Relaxed crystal structures

NaLiO2 (P63/mmc), relaxed in r2SCAN:
{"group": "P6_3/mmc", "cell": {"a": 3.282, "c": 8.683}, "sites": [["Na", "2a", 0, 0, 0], ["Li", "2c", "1/3", "2/3", 0.25], ["O", "4f", "1/3", "2/3", 0.663]]}

LiAlO2 (I41/amd), relaxed in HSE06:
{"group": "I4_1/amd", "origin": 1, "cell": {"a": 3.859, "c": 8.316}, "sites": [["Al", "4a", 0, 0, 0], ["Li", "4b", 0, 0, 0.5], ["O", "8e", 0, 0, 0.2256]]}

NaAlO2 (I-42d), relaxed in r2SCAN:
{"group": "I-42d", "cell": {"a": 5.034, "c": 7.691}, "sites": [["Al", "4a", 0, 0, 0], ["Na", "4b", 0, 0, 0.5], ["O", "8d", 0.1541, 0.25, 0.125]]}

KAlO2 (Ima2), relaxed in r2SCAN:
{"group": "Ima2", "cell": {"a": 5.591, "b": 7.716, "c": 5.365}, "sites": [["Al", "4b", 0.25, 0.1267, 0], ["K", "4b", 0.25, 0.6321, -0.0109], ["O", "4a", 0, 0, 0.0724], ["O", "4b", 0.25, 0.3162, 0.1824]]}

LiAlO2 (P3m1), relaxed in r2SCAN:
{"group": "P3m1", "cell": {"a": 2.793, "c": 9.663}, "sites": [["Al", "1c", "2/3", "1/3", 0], ["O", "1b", "1/3", "2/3", 0.1043], ["Li", "1a", 0, 0, 0.2463], ["O", "1c", "2/3", "1/3", 0.3831], ["Al", "1b", "1/3", "2/3", 0.4893], ["O", "1a", 0, 0, 0.5949], ["Li", "1b", "1/3", "2/3", 0.7515], ["O", "1a", 0, 0, 0.8936]]}

LiYO2 (I41/amd), relaxed in PBEsol:
{"group": "I4_1/amd", "origin": 1, "cell": {"a": 4.407, "c": 10.35}, "sites": [["Y", "4a", 0, 0, 0], ["Li", "4b", 0, 0, 0.5], ["O", "8e", 0, 0, 0.2216]]}
